Relaxed structures: P6/mmm SrPd5(10-10) on P-3m1 CaMg2As2(10-11)

3 cells of SrPd5(10-10) on 2 of CaMg2As2(10-11), with [0001] along [1-210]; the film is strained by −0.6% and −1.2% in the plane and +1.2% along its normal. The learned potential PET-MAD placed the film on the substrate, for up to three pairs of terminations. DFT then relaxed up to 6 Å on each side of the interface, with the rest of the substrate held and the rest of the film rigid, and the same atoms of each slab alone.

The interface (24 As, 12 Ca, 24 Mg, 45 Pd and 9 Sr atoms), relaxed in r2SCAN+rVV10:
114
Lattice="4.3354 0 0 0 16.0619 0 0 0 44.8" pbc="T T F"
Mg 2.166 3.81 6.52
Mg 4.334 11.841 6.52
As 4.335 5.143 6.952
As 2.167 13.174 6.952
Ca 2.167 7.335 7.319
Ca 4.335 15.366 7.319
As 2.166 1.392 7.498
As 4.334 9.423 7.498
Mg 4.334 2.651 8.315
Mg 2.167 10.682 8.315
Mg 4.335 5.541 9.571
Mg 2.167 13.572 9.571
As 2.166 6.877 10.297
As 4.334 14.908 10.297
Ca 2.167 1.017 10.58
Ca 0 9.048 10.58
As 4.335 3.16 10.894
As 2.167 11.191 10.894
Mg 2.168 4.477 11.58
Mg 0 12.508 11.58
Mg 2.168 7.329 12.903
Mg 0 15.36 12.903
As 2.168 0.606 13.627
As 0 8.637 13.627
Ca 0 2.765 13.901
Ca 2.168 10.796 13.901
As 2.168 4.924 14.175
As 0 12.955 14.175
Mg 0 6.232 14.899
Mg 2.168 14.263 14.899
Mg 2.168 1.053 16.222
Mg 0 9.084 16.222
As 0 2.362 16.946
As 2.168 10.393 16.946
Ca 2.168 4.52 17.22
Ca 0 12.551 17.22
As 0 6.679 17.494
As 2.168 14.71 17.494
Mg 2.168 7.988 18.218
Mg 0 16.019 18.218
Mg 0 2.808 19.541
Mg 2.168 10.839 19.541
As 2.168 4.114 20.327
As 0 12.114 20.262
Ca 2.168 14.3 20.398
Ca 0 6.285 20.633
As 0.001 0.418 20.721
As 2.168 8.433 20.907
Mg 2.168 1.644 21.488
Mg 0 9.749 21.646
Mg 0.002 12.703 22.833
Mg 2.168 4.418 22.937
As 2.169 14.143 23.225
Ca 0.002 16.025 23.629
As 0.001 5.72 23.724
Ca 2.168 7.774 24.134
As 2.169 1.897 24.187
As 0.002 10.416 24.34
Mg 0.002 3.187 24.845
Mg 2.17 12.772 25.265
Pd 2.17 10.221 25.539
Pd 2.17 4.952 25.558
Pd 2.17 15.682 25.557
Pd 0.002 6.498 26.119
Pd 0.002 9.054 26.549
Pd 0.002 0.994 26.576
Pd 0.002 11.77 26.562
Pd 0.002 14.418 26.576
Pd 2.17 2.428 26.859
Pd 0.002 4.102 27.129
Pd 2.17 7.63 27.246
Pd 2.17 13.313 27.642
Pd 0.002 7.6 28.817
Sr 2.17 10.364 28.836
Pd 0.003 2.29 28.924
Sr 2.17 15.909 28.881
Sr 2.17 5.05 28.971
Pd 0.002 13.01 28.97
Pd 2.17 7.726 30.446
Pd 2.17 2.363 30.521
Pd 2.17 13.071 30.531
Pd 0.002 1 31.267
Pd 0.003 3.676 31.271
Pd 0.002 6.354 31.267
Pd 0.003 9.03 31.271
Pd 0.002 11.708 31.267
Pd 0.003 14.384 31.271
Pd 2.17 5.016 32.056
Pd 2.17 10.37 32.056
Pd 2.17 15.724 32.056
Sr 2.172 2.341 33.604
Pd 0.002 5.015 33.612
Sr 2.172 7.694 33.604
Pd 0.002 10.369 33.612
Sr 2.172 13.048 33.604
Pd 0.002 15.723 33.612
Pd 2.171 5.017 35.146
Pd 2.171 10.371 35.146
Pd 2.171 15.725 35.146
Pd 0.004 1 35.965
Pd 0.004 3.679 35.965
Pd 0.004 6.354 35.965
Pd 0.004 9.033 35.965
Pd 0.004 11.708 35.965
Pd 0.004 14.387 35.965
Pd 2.171 2.338 36.752
Pd 2.171 7.692 36.752
Pd 2.171 13.046 36.752
Sr 2.172 5.016 38.175
Sr 2.172 10.37 38.175
Sr 2.172 15.724 38.175
Pd 0.002 2.336 38.317
Pd 0.002 7.69 38.317
Pd 0.002 13.044 38.317

The strained slab of P6/mmm SrPd5(10-10) alone (45 Pd and 9 Sr atoms), relaxed in r2SCAN+rVV10:
54
Lattice="4.3354 0 0 0 16.0619 0 0 0 25.6" pbc="T T F"
Pd 2.17 4.975 6.65
Pd 2.17 10.33 6.66
Pd 2.17 15.684 6.661
Pd 0.003 0.945 7.271
Pd 0.002 3.652 7.267
Pd 0.002 6.294 7.269
Pd 0.003 9.007 7.267
Pd 0.003 11.654 7.271
Pd 0.003 14.361 7.269
Pd 2.17 2.301 7.913
Pd 2.17 7.652 7.909
Pd 2.17 13.009 7.916
Pd 0.002 2.302 9.584
Sr 2.171 4.979 9.598
Pd 0.003 7.658 9.584
Sr 2.171 10.334 9.602
Pd 0.002 13.011 9.584
Sr 2.171 15.687 9.602
Pd 2.17 2.302 11.16
Pd 2.17 7.657 11.162
Pd 2.17 13.01 11.161
Pd 0.002 0.963 11.932
Pd 0.003 3.639 11.936
Pd 0.002 6.317 11.932
Pd 0.003 8.993 11.936
Pd 0.002 11.671 11.932
Pd 0.003 14.347 11.936
Pd 2.17 4.978 12.721
Pd 2.17 10.332 12.721
Pd 2.17 15.686 12.721
Sr 2.172 2.303 14.269
Pd 0.001 4.977 14.276
Sr 2.172 7.657 14.269
Pd 0.001 10.331 14.276
Sr 2.172 13.011 14.269
Pd 0.001 15.685 14.276
Pd 2.171 4.979 15.811
Pd 2.171 10.333 15.811
Pd 2.171 15.687 15.811
Pd 0.004 0.963 16.63
Pd 0.004 3.642 16.63
Pd 0.004 6.317 16.63
Pd 0.004 8.995 16.63
Pd 0.004 11.671 16.63
Pd 0.004 14.349 16.63
Pd 2.171 2.301 17.416
Pd 2.171 7.655 17.416
Pd 2.171 13.009 17.416
Sr 2.171 4.979 18.84
Sr 2.171 10.333 18.84
Sr 2.171 15.687 18.84
Pd 0.002 2.299 18.982
Pd 0.002 7.653 18.982
Pd 0.002 13.007 18.982

The interface (24 As, 12 Ca, 24 Mg, 45 Pd and 9 Sr atoms), relaxed in r2SCAN+rVV10:
114
Lattice="4.3354 0 0 0 16.0619 0 0 0 46.08" pbc="T T F"
Mg 2.166 3.81 6.946
Mg 4.334 11.841 6.946
As 4.335 5.143 7.379
As 2.167 13.174 7.379
Ca 2.167 7.335 7.746
Ca 4.335 15.366 7.746
As 2.166 1.392 7.924
As 4.334 9.423 7.924
Mg 4.334 2.651 8.742
Mg 2.167 10.682 8.742
Mg 4.335 5.541 9.998
Mg 2.167 13.572 9.998
As 2.166 6.877 10.723
As 4.334 14.908 10.723
Ca 2.167 1.017 11.007
Ca 0 9.048 11.007
As 4.335 3.16 11.321
As 2.167 11.191 11.321
Mg 2.168 4.477 12.006
Mg 0 12.508 12.006
Mg 2.168 7.329 13.33
Mg 0 15.36 13.33
As 2.168 0.606 14.053
As 0 8.637 14.053
Ca 0 2.765 14.328
Ca 2.168 10.796 14.328
As 2.168 4.924 14.602
As 0 12.955 14.602
Mg 0 6.232 15.325
Mg 2.168 14.263 15.325
Mg 2.168 1.053 16.649
Mg 0 9.084 16.649
As 0 2.362 17.372
As 2.168 10.393 17.372
Ca 2.168 4.52 17.646
Ca 0 12.551 17.646
As 0 6.679 17.921
As 2.168 14.71 17.921
Mg 2.168 7.988 18.644
Mg 0 16.019 18.644
Mg 0 2.808 19.968
Mg 2.168 10.839 19.968
As 2.168 4.142 20.688
As 4.335 12.133 20.685
Ca 2.167 14.284 20.923
Ca 0.001 6.306 20.962
As 0.003 0.432 21.177
As 2.167 8.425 21.276
Mg 2.172 1.716 21.977
Mg 4.335 9.783 22.048
Mg 2.174 4.653 23.229
Mg 4.33 12.595 23.314
As 2.164 14 23.876
Ca 4.335 15.968 24.034
As 0.004 5.79 24.262
Ca 2.17 7.914 24.259
Mg 0.009 3.212 24.644
As 2.179 1.916 24.657
As 4.329 10.181 24.692
Mg 2.156 11.852 25.329
Pd 4.288 1.528 26.621
Pd 4.317 6.738 26.616
Pd 4.32 11.816 26.717
Sr 2.153 4.278 27.027
Sr 2.146 14.914 27.028
Sr 2.148 9.377 27.236
Pd 2.133 1.525 28.329
Pd 2.148 12.165 28.344
Pd 2.147 6.779 28.445
Pd 4.314 13.52 28.999
Pd 4.307 0.139 29.088
Pd 4.306 2.813 29.107
Pd 4.314 8.14 29.143
Pd 4.313 5.474 29.157
Pd 4.315 10.85 29.248
Pd 2.142 4.114 30.043
Pd 2.144 14.795 30.001
Pd 2.146 9.487 30.119
Sr 2.141 1.418 31.495
Pd 4.311 4.098 31.528
Sr 2.142 12.168 31.539
Pd 4.312 14.822 31.49
Sr 2.145 6.78 31.551
Pd 4.313 9.45 31.559
Pd 2.144 4.107 33.098
Pd 2.144 9.461 33.098
Pd 2.144 14.815 33.098
Pd 4.312 0.09 33.887
Pd 4.312 2.769 33.883
Pd 4.312 5.444 33.887
Pd 4.312 8.123 33.883
Pd 4.312 10.798 33.887
Pd 4.312 13.477 33.883
Pd 2.145 1.43 34.656
Pd 2.145 6.784 34.656
Pd 2.145 12.138 34.656
Pd 4.312 1.431 36.221
Sr 2.138 4.108 36.227
Pd 4.312 6.785 36.221
Sr 2.138 9.462 36.227
Pd 4.312 12.139 36.221
Sr 2.138 14.816 36.227
Pd 2.146 1.429 37.9
Pd 2.146 6.783 37.9
Pd 2.146 12.137 37.9
Pd 4.314 0.075 38.55
Pd 4.314 2.782 38.554
Pd 4.314 5.429 38.55
Pd 4.314 8.136 38.554
Pd 4.314 10.783 38.55
Pd 4.314 13.489 38.554
Pd 2.145 4.106 39.195
Pd 2.145 9.46 39.195
Pd 2.145 14.814 39.195

The strained slab of P6/mmm SrPd5(10-10) alone (45 Pd and 9 Sr atoms), relaxed in r2SCAN+rVV10:
54
Lattice="4.3354 0 0 0 16.0619 0 0 0 25.6" pbc="T T F"
Pd 4.313 1.447 6.585
Pd 4.313 6.801 6.585
Pd 4.313 12.155 6.585
Sr 2.145 4.124 6.762
Sr 2.145 9.478 6.762
Sr 2.145 14.832 6.762
Pd 2.146 1.447 8.166
Pd 2.146 6.801 8.166
Pd 2.146 12.155 8.166
Pd 4.313 0.11 8.951
Pd 4.313 2.783 8.952
Pd 4.313 5.464 8.951
Pd 4.313 8.137 8.952
Pd 4.313 10.818 8.951
Pd 4.313 13.491 8.952
Pd 2.146 4.124 9.801
Pd 2.146 9.478 9.801
Pd 2.146 14.832 9.801
Sr 2.145 1.447 11.323
Pd 4.313 4.125 11.316
Sr 2.145 6.801 11.323
Pd 4.313 9.479 11.316
Sr 2.145 12.155 11.323
Pd 4.313 14.833 11.316
Pd 2.145 4.123 12.884
Pd 2.145 9.477 12.884
Pd 2.145 14.831 12.884
Pd 4.313 0.107 13.674
Pd 4.313 2.785 13.669
Pd 4.313 5.461 13.674
Pd 4.313 8.139 13.669
Pd 4.313 10.815 13.674
Pd 4.313 13.493 13.669
Pd 2.146 1.446 14.442
Pd 2.146 6.8 14.442
Pd 2.146 12.154 14.442
Pd 4.313 1.447 16.007
Sr 2.139 4.124 16.014
Pd 4.313 6.801 16.007
Sr 2.139 9.478 16.014
Pd 4.313 12.155 16.007
Sr 2.139 14.832 16.014
Pd 2.147 1.446 17.686
Pd 2.147 6.8 17.686
Pd 2.147 12.154 17.686
Pd 4.315 0.091 18.336
Pd 4.315 2.798 18.34
Pd 4.315 5.445 18.336
Pd 4.315 8.152 18.34
Pd 4.315 10.799 18.336
Pd 4.315 13.506 18.34
Pd 2.146 4.122 18.981
Pd 2.146 9.476 18.981
Pd 2.146 14.83 18.981
